Relaxed structures from a DFT study of Pt on Si's site at the Frank partial of interstitial type in Si (Fd-3m)

They can include metastable forms and reference structures, such as a clean host or a free molecule. Learned potentials proposed many of the starting structures, and made any amorphous part.

The defect in the dipole's cell (PtSi623, charge +2), relaxed in r2SCAN:
624
Lattice="20.0514 -20.3168 -0.0005 20.2121 20.3168 -0.0013 0 0 15.3992" pbc="T T T"
Si 25.357 -12.394 0.023
Si 18.649 -9.755 0.022
Si 14.12 -9.158 0.011
Si 20.898 -9.007 0.038
Si 14.139 -6.767 0.046
Si 25.571 6.786 0.035
Si 18.8 9.017 0.034
Si 25.583 9.179 0
Si 21.049 9.766 0.013
Si 14.325 12.404 0.018
Si 25.37 -10.049 0.054
Si 27.659 -9.526 0.092
Si 27.652 -7.143 0.1
Si 20.928 -6.654 0.073
Si 29.919 -6.56 0.103
Si 23.209 -5.969 0.087
Si 16.374 -5.895 0.067
Si 29.931 -4.165 0.124
Si 23.264 -3.589 0.118
Si 16.391 -3.516 0.114
Si 25.564 -2.902 0.127
Si 11.804 -2.814 0.121
Si 18.671 -2.737 0.118
Si 21.053 2.748 0.114
Si 27.922 2.874 0.111
Si 23.333 3.526 0.1
Si 16.46 3.601 0.131
Si 23.338 5.908 0.056
Si 16.499 5.978 0.093
Si 9.775 6.556 0.127
Si 18.78 6.665 0.07
Si 12.044 7.135 0.111
Si 12.034 9.519 0.091
Si 14.321 10.055 0.054
Si 25.661 -0.479 0.189
Si 18.731 -0.366 0.179
Si 21.013 0.375 0.171
Si 14.172 2.892 0.162
Si 9.761 4.156 0.176
Si 27.97 0.373 0.309
Si 14.184 0.471 0.274
Si 11.921 -0.297 0.425
Si 8.294 -1.342 1.473
Si 31.451 1.435 1.523
Si 6.005 -1.137 1.599
Si 35.783 -1.945 1.738
Si 33.67 -1.083 1.665
Si 5.951 1.126 1.665
Si 33.71 1.185 1.687
Si 3.84 1.957 1.745
Si 37.792 1.98 1.745
Si 22.072 18.347 1.735
Si 19.73 -19.147 1.76
Si 6.382 -4.769 1.841
Si 8.502 -3.637 1.842
Si 22.125 16.005 1.835
Si 19.921 19.156 1.753
Si 24.114 -16.058 1.878
Si 17.554 -15.994 1.851
Si 19.751 -15.202 1.866
Si 26.44 -13.251 1.947
Si 13.096 -13.175 1.887
Si 19.751 -12.87 1.905
Si 15.275 -12.212 1.901
Si 21.987 -12.142 1.923
Si 15.281 -9.859 1.934
Si 10.81 -9.568 1.9
Si 10.859 -7.189 1.894
Si 33.305 -4.704 1.883
Si 35.609 -4.249 1.868
Si 31.219 3.714 1.886
Si 6.362 4.739 1.905
Si 33.322 4.823 1.862
Si 28.843 7.226 1.9
Si 22.198 9.027 1.941
Si 28.889 9.603 1.899
Si 24.425 9.886 1.922
Si 17.701 12.152 1.915
Si 24.43 12.243 1.886
Si 19.938 12.879 1.895
Si 26.612 13.222 1.868
Si 13.242 13.275 1.935
Si 19.929 15.211 1.853
Si 28.738 -10.443 2.021
Si 22.01 -9.806 1.96
Si 24.287 -9.181 1.981
Si 17.508 -9.008 1.95
Si 30.993 -7.493 2.019
Si 24.313 -6.817 2.009
Si 17.527 -6.647 1.987
Si 26.594 -6.203 2.028
Si 12.982 -6.029 1.974
Si 19.79 -5.875 2.001
Si 12.973 -3.593 2.036
Si 19.829 -3.511 2.036
Si 22.122 -2.785 2.044
Si 15.235 -2.736 2.045
Si 24.499 2.747 2.026
Si 19.896 3.526 2.034
Si 26.746 3.626 2.026
Si 19.923 5.89 1.997
Si 26.729 6.06 1.967
Si 13.11 6.203 2.04
Si 22.185 6.664 1.977
Si 15.392 6.824 2.014
Si 8.697 7.492 2.037
Si 15.409 9.189 1.979
Si 17.686 9.815 1.955
Si 10.957 10.441 2.018
Si 26.644 -3.797 2.053
Si 28.924 -3.159 2.089
Si 22.192 -0.41 2.08
Si 24.49 0.346 2.098
Si 17.586 0.42 2.11
Si 17.606 2.797 2.057
Si 10.794 3.151 2.135
Si 13.076 3.795 2.077
Si 15.316 -0.341 2.17
Si 28.956 -0.721 2.318
Si 10.879 0.713 2.425
Si 8.823 -0.073 3.337
Si 30.927 0.163 3.383
Si 5.025 -1.927 3.546
Si 32.54 -1.559 3.622
Si 7.15 1.592 3.585
Si 34.688 1.96 3.611
Si 20.748 -18.342 3.689
Si 2.867 -1.16 3.651
Si 36.81 -1.144 3.662
Si 2.836 1.155 3.671
Si 36.826 1.172 3.685
Si 18.901 18.35 3.679
Si 20.825 -15.999 3.786
Si 23.045 -15.261 3.806
Si 16.471 -15.218 3.785
Si 16.435 -12.896 3.822
Si 23.075 -12.946 3.845
Si 18.647 -12.092 3.835
Si 11.959 -10.219 3.828
Si 9.709 -6.538 3.808
Si 5.179 -4.218 3.758
Si 9.729 -4.147 3.791
Si 32.252 -3.854 3.82
Si 7.442 3.88 3.827
Si 29.979 4.202 3.813
Si 34.514 4.251 3.78
Si 29.991 6.584 3.821
Si 32.127 7.736 3.812
Si 27.74 10.256 3.824
Si 21.05 12.108 3.823
Si 27.785 12.62 3.8
Si 23.263 12.917 3.807
Si 16.611 12.955 3.837
Si 23.221 15.24 3.766
Si 16.633 15.271 3.795
Si 18.853 16.007 3.774
Si 25.358 -12.392 3.872
Si 25.373 -10.047 3.904
Si 18.653 -9.751 3.872
Si 27.66 -9.521 3.942
Si 14.121 -9.157 3.861
Si 20.901 -9.004 3.888
Si 14.139 -6.766 3.896
Si 20.929 -6.653 3.922
Si 23.209 -5.967 3.936
Si 16.375 -5.894 3.916
Si 23.333 3.525 3.944
Si 23.338 5.908 3.904
Si 16.5 5.978 3.941
Si 18.78 6.665 3.919
Si 25.568 6.792 3.888
Si 18.801 9.017 3.883
Si 25.581 9.184 3.852
Si 12.035 9.52 3.94
Si 21.05 9.766 3.863
Si 14.321 10.056 3.9
Si 14.327 12.406 3.86
Si 27.657 -7.137 3.951
Si 29.923 -6.556 3.959
Si 29.942 -4.156 3.994
Si 23.261 -3.59 3.967
Si 16.392 -3.515 3.962
Si 25.551 -2.884 3.982
Si 11.803 -2.814 3.97
Si 18.673 -2.736 3.964
Si 18.742 -0.364 4.019
Si 21.029 0.376 4.001
Si 21.054 2.748 3.959
Si 27.926 2.845 3.951
Si 14.172 2.891 4.01
Si 16.46 3.601 3.979
Si 9.759 4.156 4.026
Si 9.775 6.556 3.977
Si 12.044 7.136 3.961
Si 25.588 -0.461 4.066
Si 14.183 0.471 4.121
Si 27.865 0.319 4.188
Si 11.92 -0.298 4.273
Si 8.29 -1.342 5.324
Si 31.393 1.379 5.387
Si 6 -1.137 5.451
Si 33.741 -1.103 5.549
Si 5.944 1.126 5.517
Si 33.681 1.162 5.497
Si 19.753 -19.149 5.624
Si 35.843 -1.947 5.605
Si 3.832 1.956 5.599
Si 37.825 1.983 5.615
Si 22.069 18.346 5.584
Si 19.917 19.156 5.604
Si 24.112 -16.06 5.729
Si 17.56 -15.991 5.703
Si 19.755 -15.2 5.717
Si 13.085 -13.191 5.735
Si 10.859 -7.188 5.744
Si 6.381 -4.768 5.694
Si 33.326 -4.729 5.744
Si 35.623 -4.25 5.721
Si 8.501 -3.638 5.693
Si 31.196 3.678 5.717
Si 33.313 4.801 5.712
Si 28.887 9.604 5.75
Si 24.429 12.245 5.738
Si 19.938 12.879 5.744
Si 26.612 13.222 5.722
Si 19.929 15.212 5.704
Si 22.125 16.005 5.685
Si 26.439 -13.251 5.796
Si 19.754 -12.868 5.756
Si 15.268 -12.223 5.75
Si 21.988 -12.141 5.774
Si 15.277 -9.866 5.784
Si 22.01 -9.806 5.81
Si 10.809 -9.567 5.751
Si 24.286 -9.181 5.83
Si 17.504 -9.013 5.8
Si 17.524 -6.651 5.837
Si 12.981 -6.029 5.824
Si 19.786 -5.878 5.85
Si 6.36 4.738 5.754
Si 19.923 5.889 5.846
Si 26.726 6.05 5.813
Si 22.185 6.663 5.827
Si 28.839 7.226 5.751
Si 22.198 9.027 5.791
Si 15.41 9.189 5.827
Si 17.687 9.814 5.805
Si 24.424 9.888 5.775
Si 17.702 12.151 5.765
Si 13.251 13.258 5.789
Si 28.739 -10.443 5.87
Si 30.999 -7.496 5.87
Si 24.31 -6.817 5.859
Si 26.591 -6.201 5.877
Si 26.631 -3.793 5.903
Si 12.973 -3.593 5.885
Si 19.823 -3.515 5.885
Si 28.91 -3.148 5.948
Si 22.113 -2.787 5.893
Si 15.235 -2.736 5.894
Si 22.157 -0.41 5.938
Si 24.485 2.748 5.877
Si 17.606 2.797 5.905
Si 19.895 3.525 5.882
Si 26.742 3.61 5.866
Si 13.077 3.794 5.926
Si 13.111 6.202 5.888
Si 15.392 6.824 5.863
Si 8.696 7.492 5.886
Si 10.957 10.439 5.867
Si 15.319 -0.341 6.015
Si 17.589 0.421 5.952
Si 24.431 0.351 5.969
Si 10.795 3.15 5.984
Si 28.845 -0.706 6.213
Si 10.881 0.713 6.274
Si 8.826 -0.073 7.184
Si 30.859 0.082 7.226
Si 5.018 -1.925 7.399
Si 7.152 1.592 7.432
Si 34.649 1.948 7.442
Si 32.53 -1.581 7.457
Si 2.857 -1.16 7.506
Si 36.832 -1.142 7.535
Si 2.834 1.155 7.532
Si 36.801 1.173 7.524
Si 18.917 18.35 7.543
Si 20.746 -18.344 7.559
Si 20.824 -16 7.639
Si 16.466 -15.225 7.635
Si 5.176 -4.215 7.609
Si 9.73 -4.147 7.641
Si 34.508 4.24 7.629
Si 23.219 15.242 7.618
Si 16.638 15.268 7.648
Si 18.856 16.007 7.626
Si 23.044 -15.262 7.657
Si 16.43 -12.903 7.672
Si 23.075 -12.947 7.696
Si 25.357 -12.394 7.721
Si 18.642 -12.097 7.685
Si 11.957 -10.224 7.677
Si 18.649 -9.756 7.722
Si 14.118 -9.161 7.711
Si 20.897 -9.009 7.737
Si 14.137 -6.769 7.746
Si 9.709 -6.539 7.659
Si 32.248 -3.873 7.665
Si 7.442 3.879 7.675
Si 29.964 4.178 7.656
Si 29.988 6.568 7.665
Si 25.569 6.784 7.737
Si 32.122 7.728 7.66
Si 18.8 9.017 7.733
Si 25.583 9.178 7.702
Si 21.049 9.766 7.713
Si 27.743 10.248 7.678
Si 21.048 12.108 7.674
Si 14.333 12.396 7.715
Si 27.787 12.615 7.653
Si 23.261 12.92 7.658
Si 16.614 12.952 7.689
Si 25.371 -10.049 7.753
Si 27.658 -9.524 7.79
Si 27.653 -7.141 7.798
Si 20.923 -6.657 7.771
Si 29.919 -6.562 7.805
Si 23.202 -5.972 7.785
Si 16.372 -5.897 7.765
Si 29.935 -4.163 7.84
Si 23.247 -3.596 7.817
Si 16.388 -3.517 7.811
Si 25.533 -2.889 7.834
Si 11.805 -2.814 7.82
Si 18.667 -2.738 7.814
Si 21.047 2.748 7.81
Si 27.9 2.829 7.803
Si 23.325 3.527 7.797
Si 16.461 3.601 7.829
Si 23.335 5.908 7.756
Si 16.5 5.979 7.791
Si 9.775 6.554 7.825
Si 18.78 6.665 7.769
Si 12.044 7.132 7.809
Si 12.037 9.515 7.787
Si 14.323 10.05 7.752
Si 25.529 -0.466 7.93
Si 18.724 -0.366 7.87
Si 21 0.376 7.856
Si 14.174 2.891 7.86
Si 9.76 4.155 7.875
Si 14.188 0.471 7.97
Si 11.924 -0.298 8.122
Si 27.786 0.306 8.058
Si 8.293 -1.342 9.171
Si 31.372 1.358 9.216
Si 6.004 -1.137 9.298
Si 33.656 1.154 9.339
Si 33.712 -1.111 9.396
Si 5.955 1.127 9.367
Si 3.844 1.956 9.449
Si 22.064 18.349 9.445
Si 19.715 -19.147 9.48
Si 6.381 -4.767 9.542
Si 8.501 -3.637 9.542
Si 35.822 -1.946 9.459
Si 37.772 1.976 9.477
Si 22.123 16.007 9.538
Si 19.911 19.157 9.473
Si 24.114 -16.059 9.578
Si 17.55 -15.997 9.557
Si 19.748 -15.206 9.568
Si 26.439 -13.252 9.645
Si 13.08 -13.2 9.583
Si 19.747 -12.873 9.606
Si 15.263 -12.228 9.599
Si 21.983 -12.146 9.623
Si 15.273 -9.871 9.633
Si 10.809 -9.574 9.602
Si 17.501 -9.017 9.649
Si 10.859 -7.193 9.594
Si 33.322 -4.735 9.594
Si 35.619 -4.251 9.57
Si 31.189 3.657 9.555
Si 6.362 4.737 9.604
Si 33.303 4.79 9.559
Si 28.847 7.2 9.608
Si 22.197 9.026 9.641
Si 28.892 9.586 9.604
Si 24.424 9.886 9.622
Si 17.702 12.151 9.618
Si 24.429 12.244 9.586
Si 19.938 12.88 9.597
Si 26.61 13.223 9.57
Si 13.25 13.253 9.639
Si 19.928 15.212 9.558
Si 28.737 -10.447 9.717
Si 22.005 -9.811 9.659
Si 24.281 -9.188 9.679
Si 30.998 -7.507 9.712
Si 24.302 -6.825 9.707
Si 17.519 -6.655 9.687
Si 26.583 -6.212 9.724
Si 12.981 -6.031 9.674
Si 19.78 -5.883 9.699
Si 26.618 -3.806 9.747
Si 12.973 -3.595 9.736
Si 19.815 -3.519 9.735
Si 22.1 -2.792 9.744
Si 15.235 -2.737 9.745
Si 24.473 2.743 9.729
Si 19.895 3.525 9.735
Si 26.731 3.603 9.721
Si 19.922 5.889 9.697
Si 26.724 6.042 9.667
Si 13.111 6.202 9.738
Si 22.184 6.663 9.679
Si 15.392 6.824 9.715
Si 8.696 7.489 9.734
Si 15.409 9.19 9.681
Si 17.687 9.814 9.656
Si 10.958 10.43 9.713
Si 28.894 -3.164 9.788
Si 22.125 -0.415 9.791
Si 24.383 0.346 9.822
Si 17.588 0.42 9.81
Si 17.605 2.797 9.757
Si 10.796 3.15 9.834
Si 13.078 3.794 9.776
Si 15.318 -0.341 9.869
Si 28.813 -0.725 10.039
Si 10.883 0.713 10.123
Si 8.829 -0.075 11.034
Si 30.809 0.082 11.074
Si 5.028 -1.926 11.247
Si 32.49 -1.579 11.305
Si 7.158 1.592 11.284
Si 34.567 1.932 11.319
Si 20.75 -18.343 11.395
Si 2.87 -1.16 11.354
Si 36.785 -1.146 11.403
Si 2.838 1.155 11.374
Si 36.737 1.17 11.392
Si 18.883 18.354 11.402
Si 20.825 -16.001 11.487
Si 23.044 -15.263 11.506
Si 16.452 -15.233 11.485
Si 16.422 -12.909 11.522
Si 23.073 -12.948 11.545
Si 18.636 -12.102 11.534
Si 11.958 -10.23 11.528
Si 9.709 -6.539 11.507
Si 5.178 -4.216 11.458
Si 9.73 -4.147 11.49
Si 32.239 -3.876 11.512
Si 7.443 3.88 11.525
Si 29.979 4.127 11.515
Si 34.49 4.231 11.483
Si 30.003 6.537 11.526
Si 32.124 7.719 11.512
Si 27.74 10.251 11.521
Si 21.05 12.107 11.524
Si 27.786 12.617 11.498
Si 23.262 12.918 11.507
Si 16.61 12.955 11.54
Si 23.221 15.24 11.467
Si 16.632 15.271 11.501
Si 18.849 16.009 11.478
Si 25.356 -12.397 11.57
Si 25.367 -10.053 11.602
Si 18.644 -9.761 11.571
Si 27.656 -9.533 11.638
Si 14.118 -9.164 11.561
Si 20.892 -9.014 11.587
Si 27.647 -7.152 11.644
Si 14.138 -6.771 11.596
Si 20.917 -6.664 11.621
Si 29.917 -6.586 11.645
Si 23.195 -5.982 11.635
Si 16.372 -5.898 11.616
Si 27.896 2.802 11.649
Si 23.336 5.908 11.608
Si 16.5 5.978 11.642
Si 18.78 6.664 11.62
Si 25.568 6.786 11.586
Si 18.8 9.016 11.583
Si 25.582 9.179 11.55
Si 12.035 9.518 11.639
Si 21.049 9.766 11.563
Si 14.321 10.056 11.606
Si 14.326 12.406 11.573
Si 29.927 -4.196 11.668
Si 23.237 -3.607 11.665
Si 16.389 -3.518 11.663
Si 25.519 -2.91 11.68
Si 11.805 -2.814 11.67
Si 18.668 -2.738 11.668
Si 18.728 -0.366 11.73
Si 21.008 0.375 11.723
Si 21.049 2.748 11.665
Si 14.173 2.892 11.711
Si 23.327 3.526 11.652
Si 16.461 3.601 11.68
Si 9.761 4.156 11.725
Si 9.775 6.555 11.675
Si 12.045 7.134 11.66
Si 25.491 -0.49 11.761
Si 14.186 0.471 11.822
Si 27.732 0.268 11.864
Si 11.923 -0.297 11.973
Si 8.297 -1.342 13.022
Si 6.008 -1.137 13.148
Si 5.953 1.127 13.216
Si 31.205 1.224 13.196
Si 33.537 1.152 13.221
Si 19.73 -19.149 13.315
Si 35.754 -1.939 13.328
Si 33.625 -1.111 13.274
Si 3.842 1.958 13.295
Si 37.792 1.977 13.302
Si 22.072 18.347 13.287
Si 19.922 19.156 13.31
Si 24.114 -16.058 13.428
Si 17.551 -15.997 13.402
Si 19.748 -15.205 13.415
Si 13.073 -13.214 13.438
Si 10.809 -9.571 13.448
Si 10.858 -7.191 13.442
Si 6.383 -4.769 13.392
Si 35.607 -4.249 13.42
Si 8.502 -3.638 13.392
Si 31.169 3.595 13.448
Si 33.283 4.767 13.415
Si 28.846 7.214 13.445
Si 28.889 9.595 13.444
Si 24.43 12.244 13.436
Si 19.938 12.879 13.445
Si 26.612 13.222 13.418
Si 19.927 15.212 13.405
Si 22.124 16.005 13.386
Si 26.439 -13.251 13.496
Si 19.747 -12.874 13.455
Si 15.257 -12.234 13.451
Si 21.982 -12.149 13.473
Si 15.273 -9.875 13.483
Si 22.002 -9.814 13.509
Si 24.277 -9.196 13.529
Si 17.501 -9.018 13.5
Si 17.522 -6.655 13.537
Si 12.981 -6.03 13.523
Si 33.306 -4.707 13.456
Si 6.363 4.738 13.454
Si 19.922 5.889 13.548
Si 26.729 6.048 13.512
Si 22.184 6.664 13.529
Si 22.197 9.027 13.491
Si 15.409 9.189 13.531
Si 17.687 9.814 13.506
Si 24.424 9.886 13.472
Si 17.701 12.151 13.467
Si 13.24 13.272 13.498
Si 28.737 -10.444 13.569
Si 30.992 -7.501 13.568
Si 24.295 -6.836 13.556
Si 26.573 -6.236 13.573
Si 19.784 -5.881 13.551
Si 26.603 -3.842 13.589
Si 12.973 -3.594 13.585
Si 19.822 -3.517 13.588
Si 28.873 -3.223 13.601
Si 22.113 -2.79 13.599
Si 15.235 -2.736 13.595
Si 24.489 2.744 13.581
Si 17.605 2.797 13.608
Si 19.895 3.525 13.587
Si 26.745 3.609 13.565
Si 13.077 3.795 13.627
Si 13.11 6.203 13.589
Si 15.392 6.824 13.564
Si 8.697 7.49 13.586
Si 10.957 10.435 13.566
Si 28.828 -0.814 13.718
Si 22.157 -0.414 13.656
Si 15.316 -0.341 13.72
Si 24.435 0.345 13.687
Si 17.585 0.42 13.663
Si 10.795 3.151 13.685
Si 10.882 0.714 13.973
Si 8.828 -0.074 14.885
Si 5.027 -1.926 15.095
Pt 30.484 0.134 15.132
Si 7.156 1.592 15.133
Si 34.611 1.936 15.13
Si 20.749 -18.342 15.239
Si 32.331 -1.437 15.174
Si 2.869 -1.16 15.2
Si 36.811 -1.147 15.226
Si 2.837 1.155 15.221
Si 36.772 1.17 15.211
Si 18.902 18.349 15.235
Si 20.824 -15.999 15.335
Si 16.46 -15.228 15.331
Si 5.178 -4.216 15.307
Si 9.73 -4.148 15.34
Si 34.502 4.232 15.326
Si 27.787 12.616 15.347
Si 23.221 15.24 15.316
Si 16.628 15.271 15.347
Si 18.85 16.006 15.325
Si 23.045 -15.261 15.356
Si 16.428 -12.904 15.37
Si 23.074 -12.947 15.395
Si 18.641 -12.097 15.383
Si 11.96 -10.22 15.376
Si 9.709 -6.54 15.357
Si 32.237 -3.785 15.361
Si 7.442 3.881 15.376
Si 29.982 4.199 15.377
Si 29.998 6.583 15.368
Si 32.128 7.735 15.363
Si 27.743 10.25 15.37
Si 21.05 12.108 15.373
Si 23.263 12.918 15.357
Si 16.61 12.955 15.388
